Relaxed crystal structures

ScGaSb2 (P-6m2), relaxed in r2SCAN+rVV10:
{"group": "P-6m2", "cell": {"a": 4.439, "c": 6.125}, "sites": [["Sc", "1a", 0, 0, 0], ["Ga", "1b", 0, 0, 0.5], ["Sb", "2h", "1/3", "2/3", 0.2468]]}

ScGaSb2 (P3m1), relaxed in r2SCAN+rVV10:
{"group": "P3m1", "cell": {"a": 4.232, "c": 7.116}, "sites": [["Sc", "1a", 0, 0, 0], ["Sb", "1b", "1/3", "2/3", 0.2746], ["Ga", "1c", "2/3", "1/3", 0.4344], ["Sb", "1c", "2/3", "1/3", 0.7954]]}

ScGaSb2 (Pmn21), relaxed in r2SCAN+rVV10:
{"group": "Pmn2_1", "cell": {"a": 4.192, "b": 8.748, "c": 5.876}, "sites": [["Sc", "2a", 0, 0.0996, 0.5], ["Sb", "2a", 0, 0.1298, 0.0071], ["Ga", "2a", 0, 0.3921, 0.7804], ["Sb", "2a", 0, 0.6485, 0.0006]]}

ScGaSb2 (R3m), relaxed in r2SCAN+rVV10:
{"group": "R3m", "cell": {"a": 4.227, "c": 21.408}, "sites": [["Sc", "3a", 0, 0, 0], ["Ga", "3a", 0, 0, 0.1453], ["Sb", "3a", 0, 0, 0.2646], ["Sb", "3a", 0, 0, 0.7565]]}

ScGaSb2 (Cmcm), relaxed in r2SCAN+rVV10:
{"group": "Cmcm", "cell": {"a": 4.085, "b": 22.304, "c": 4.266}, "sites": [["Sc", "4c", 0, 0.8532, 0.25], ["Ga", "4c", 0, 0.0262, 0.25], ["Sb", "4c", 0, 0.6043, 0.25], ["Sb", "4c", 0, 0.2484, 0.25]]}

ScGaSb2 (Pmm2), relaxed in r2SCAN+rVV10:
{"group": "Pmm2", "cell": {"a": 4.253, "b": 4.054, "c": 12.502}, "sites": [["Sb", "1a", 0, 0, 0], ["Sc", "1d", 0.5, 0.5, 0.0103], ["Sb", "1d", 0.5, 0.5, 0.2484], ["Sc", "1a", 0, 0, 0.2302], ["Ga", "1c", 0.5, 0, 0.4], ["Sb", "1a", 0, 0, 0.5211], ["Ga", "1b", 0, 0.5, 0.6561], ["Sb", "1d", 0.5, 0.5, 0.7735]]}

ScGaSb2 (P3m1), relaxed in r2SCAN+rVV10:
{"group": "P3m1", "cell": {"a": 4.24, "c": 137.446}, "sites": [["Sb", "1a", 0, 0, 0], ["Sb", "1b", "1/3", "2/3", 0.024], ["Sb", "1c", "2/3", "1/3", 0.0481], ["Sb", "1a", 0, 0, 0.0722], ["Sb", "1b", "1/3", "2/3", 0.0963], ["Sb", "1c", "2/3", "1/3", 0.1203], ["Sb", "1a", 0, 0, 0.1444], ["Sb", "1b", "1/3", "2/3", 0.1684], ["Sb", "1c", "2/3", "1/3", 0.1925], ["Sb", "1a", 0, 0, 0.2165], ["Sb", "1b", "1/3", "2/3", 0.2406], ["Sb", "1c", "2/3", "1/3", 0.2647], ["Sb", "1a", 0, 0, 0.2887], ["Sb", "1b", "1/3", "2/3", 0.3128], ["Sb", "1c", "2/3", "1/3", 0.3368], ["Sb", "1a", 0, 0, 0.3609], ["Sb", "1b", "1/3", "2/3", 0.3849], ["Sb", "1c", "2/3", "1/3", 0.409], ["Sb", "1a", 0, 0, 0.433], ["Sb", "1b", "1/3", "2/3", 0.457], ["Sb", "1c", "2/3", "1/3", 0.4819], ["Sb", "1a", 0, 0, 0.5089], ["Sb", "1b", "1/3", "2/3", 0.5347], ["Sb", "1c", "2/3", "1/3", 0.5605], ["Sb", "1a", 0, 0, 0.5864], ["Sb", "1b", "1/3", "2/3", 0.6123], ["Sb", "1c", "2/3", "1/3", 0.6381], ["Sb", "1a", 0, 0, 0.664], ["Sb", "1b", "1/3", "2/3", 0.6898], ["Sb", "1c", "2/3", "1/3", 0.7157], ["Sb", "1a", 0, 0, 0.7415], ["Sb", "1b", "1/3", "2/3", 0.7674], ["Sb", "1c", "2/3", "1/3", 0.7932], ["Sb", "1a", 0, 0, 0.819], ["Sb", "1b", "1/3", "2/3", 0.8449], ["Sb", "1c", "2/3", "1/3", 0.8707], ["Sb", "1a", 0, 0, 0.8966], ["Sb", "1b", "1/3", "2/3", 0.9224], ["Sb", "1c", "2/3", "1/3", 0.9484], ["Sb", "1b", "1/3", "2/3", 0.9743], ["Sc", "1c", "2/3", "1/3", 0.0117], ["Sc", "1a", 0, 0, 0.036], ["Sc", "1b", "1/3", "2/3", 0.0601], ["Sc", "1c", "2/3", "1/3", 0.0842], ["Sc", "1a", 0, 0, 0.1083], ["Sc", "1b", "1/3", "2/3", 0.1323], ["Sc", "1c", "2/3", "1/3", 0.1564], ["Sc", "1a", 0, 0, 0.1805], ["Sc", "1b", "1/3", "2/3", 0.2045], ["Sc", "1c", "2/3", "1/3", 0.2286], ["Sc", "1a", 0, 0, 0.2526], ["Sc", "1b", "1/3", "2/3", 0.2767], ["Sc", "1c", "2/3", "1/3", 0.3008], ["Sc", "1a", 0, 0, 0.3248], ["Sc", "1b", "1/3", "2/3", 0.3489], ["Sc", "1c", "2/3", "1/3", 0.3729], ["Sc", "1a", 0, 0, 0.397], ["Sc", "1b", "1/3", "2/3", 0.421], ["Sc", "1c", "2/3", "1/3", 0.4449], ["Sc", "1a", 0, 0, 0.4682], ["Ga", "1a", 0, 0, 0.4899], ["Ga", "1b", "1/3", "2/3", 0.5155], ["Ga", "1c", "2/3", "1/3", 0.5414], ["Ga", "1a", 0, 0, 0.5672], ["Ga", "1b", "1/3", "2/3", 0.5931], ["Ga", "1c", "2/3", "1/3", 0.6189], ["Ga", "1a", 0, 0, 0.6448], ["Ga", "1b", "1/3", "2/3", 0.6706], ["Ga", "1c", "2/3", "1/3", 0.6965], ["Ga", "1a", 0, 0, 0.7223], ["Ga", "1b", "1/3", "2/3", 0.7482], ["Ga", "1c", "2/3", "1/3", 0.774], ["Ga", "1a", 0, 0, 0.7999], ["Ga", "1b", "1/3", "2/3", 0.8257], ["Ga", "1c", "2/3", "1/3", 0.8516], ["Ga", "1a", 0, 0, 0.8774], ["Ga", "1b", "1/3", "2/3", 0.9033], ["Ga", "1c", "2/3", "1/3", 0.9292], ["Ga", "1b", "1/3", "2/3", 0.9552], ["Ga", "1a", 0, 0, 0.9812]]}

ScGaSb2 (P2/m), relaxed in r2SCAN+rVV10:
{"group": "P2/m", "cell": {"a": 7.376, "b": 4.152, "c": 6.817, "beta": 93.78}, "sites": [["Sc", "1a", 0, 0, 0], ["Sc", "1e", 0.5, 0.5, 0], ["Ga", "2m", 0.6844, 0, 0.3672], ["Sb", "2m", 0.3339, 0, 0.2452], ["Sb", "2n", 0.8771, 0.5, 0.2638]]}

ScGaSb2 (P2/m), relaxed in r2SCAN+rVV10:
{"group": "P2/m", "cell": {"a": 7.299, "b": 4.1, "c": 7.697, "beta": 112.18}, "sites": [["Sc", "1a", 0, 0, 0], ["Sc", "1e", 0.5, 0.5, 0], ["Ga", "2m", 0.1655, 0, 0.3987], ["Sb", "2m", 0.7556, 0, 0.2429], ["Sb", "2n", 0.2898, 0.5, 0.2505]]}

ScGaSb2 (Pmn21), relaxed in r2SCAN+rVV10:
{"group": "Pmn2_1", "cell": {"a": 4.253, "b": 84.725, "c": 5.944}, "sites": [["Sc", "2a", 0, 0.012, 0.4865], ["Sc", "2a", 0, 0.9639, 0.4865], ["Sc", "2a", 0, 0.0601, 0.4864], ["Sc", "2a", 0, 0.9159, 0.4864], ["Sc", "2a", 0, 0.1081, 0.4862], ["Sc", "2a", 0, 0.8679, 0.4862], ["Sc", "2a", 0, 0.1562, 0.4855], ["Sc", "2a", 0, 0.8201, 0.4854], ["Sc", "2a", 0, 0.2045, 0.4813], ["Sc", "2a", 0, 0.7729, 0.5], ["Sb", "2a", 0, 0.012, -0.0135], ["Sb", "2a", 0, 0.964, -0.0135], ["Sb", "2a", 0, 0.0601, -0.0136], ["Sb", "2a", 0, 0.9159, -0.0136], ["Sb", "2a", 0, 0.1081, -0.0137], ["Sb", "2a", 0, 0.8679, -0.0138], ["Sb", "2a", 0, 0.1561, -0.0144], ["Sb", "2a", 0, 0.8197, -0.0145], ["Sb", "2a", 0, 0.2039, -0.017], ["Sb", "2a", 0, 0.7715, 0.0063], ["Sb", "2a", 0, 0.2532, 0.0074], ["Sb", "2a", 0, 0.7189, 0.0291], ["Sb", "2a", 0, 0.306, 0.0241], ["Sb", "2a", 0, 0.6677, 0.0252], ["Sb", "2a", 0, 0.3579, 0.0247], ["Sb", "2a", 0, 0.6161, 0.025], ["Sb", "2a", 0, 0.4096, 0.0248], ["Sb", "2a", 0, 0.5645, 0.0248], ["Sb", "2a", 0, 0.4612, 0.0247], ["Sb", "2a", 0, 0.5129, 0.0247], ["Ga", "2a", 0, 0.7444, 0.7876], ["Ga", "2a", 0, 0.2798, 0.7837], ["Ga", "2a", 0, 0.6934, 0.778], ["Ga", "2a", 0, 0.3319, 0.7798], ["Ga", "2a", 0, 0.6419, 0.7793], ["Ga", "2a", 0, 0.3837, 0.7795], ["Ga", "2a", 0, 0.5903, 0.7793], ["Ga", "2a", 0, 0.4354, 0.7793], ["Ga", "2a", 0, 0.5387, 0.7792], ["Ga", "2a", 0, 0.4871, 0.7793]]}

ScGaSb2 (P3m1), relaxed in r2SCAN+rVV10:
{"group": "P3m1", "cell": {"a": 4.235, "c": 34.55}, "sites": [["Sb", "1a", 0, 0, 0], ["Sb", "1b", "1/3", "2/3", 0.0954], ["Sb", "1c", "2/3", "1/3", 0.1914], ["Sb", "1a", 0, 0, 0.2871], ["Sb", "1b", "1/3", "2/3", 0.3826], ["Sb", "1c", "2/3", "1/3", 0.4819], ["Sb", "1a", 0, 0, 0.5894], ["Sb", "1b", "1/3", "2/3", 0.6919], ["Sb", "1c", "2/3", "1/3", 0.7952], ["Sb", "1b", "1/3", "2/3", 0.898], ["Sc", "1c", "2/3", "1/3", 0.0465], ["Sc", "1a", 0, 0, 0.1433], ["Sc", "1b", "1/3", "2/3", 0.2393], ["Sc", "1c", "2/3", "1/3", 0.3344], ["Sc", "1a", 0, 0, 0.4274], ["Ga", "1a", 0, 0, 0.5141], ["Ga", "1b", "1/3", "2/3", 0.6161], ["Ga", "1c", "2/3", "1/3", 0.7189], ["Ga", "1b", "1/3", "2/3", 0.8223], ["Ga", "1a", 0, 0, 0.9253]]}

ScGaSb2 (Pnma), relaxed in r2SCAN+rVV10:
{"group": "Pnma", "cell": {"a": 14.598, "b": 4.181, "c": 6.81}, "sites": [["Sc", "4c", 0.8715, 0.25, 0.0073], ["Ga", "4c", 0.0746, 0.25, 0.6488], ["Sb", "4c", 0.2367, 0.25, 0.8095], ["Sb", "4c", 0.044, 0.25, 0.2601]]}

ScGaSb2 (R3m), relaxed in r2SCAN+rVV10:
{"group": "R3m", "cell": {"a": 4.238, "c": 124.256}, "sites": [["Sc", "3a", 0, 0, 0], ["Sc", "3a", 0, 0, 0.079], ["Sc", "3a", 0, 0, 0.3067], ["Sc", "3a", 0, 0, 0.3863], ["Sc", "3a", 0, 0, 0.6133], ["Sc", "3a", 0, 0, 0.6932], ["Ga", "3a", 0, 0, 0.1037], ["Ga", "3a", 0, 0, 0.1234], ["Ga", "3a", 0, 0, 0.1808], ["Ga", "3a", 0, 0, 0.4855], ["Ga", "3a", 0, 0, 0.5713], ["Ga", "3a", 0, 0, 0.876], ["Sb", "3a", 0, 0, 0.0399], ["Sb", "3a", 0, 0, 0.1596], ["Sb", "3a", 0, 0, 0.2453], ["Sb", "3a", 0, 0, 0.2675], ["Sb", "3a", 0, 0, 0.3466], ["Sb", "3a", 0, 0, 0.4271], ["Sb", "3a", 0, 0, 0.4642], ["Sb", "3a", 0, 0, 0.5501], ["Sb", "3a", 0, 0, 0.6533], ["Sb", "3a", 0, 0, 0.7331], ["Sb", "3a", 0, 0, 0.8548], ["Sb", "3a", 0, 0, 0.96]]}
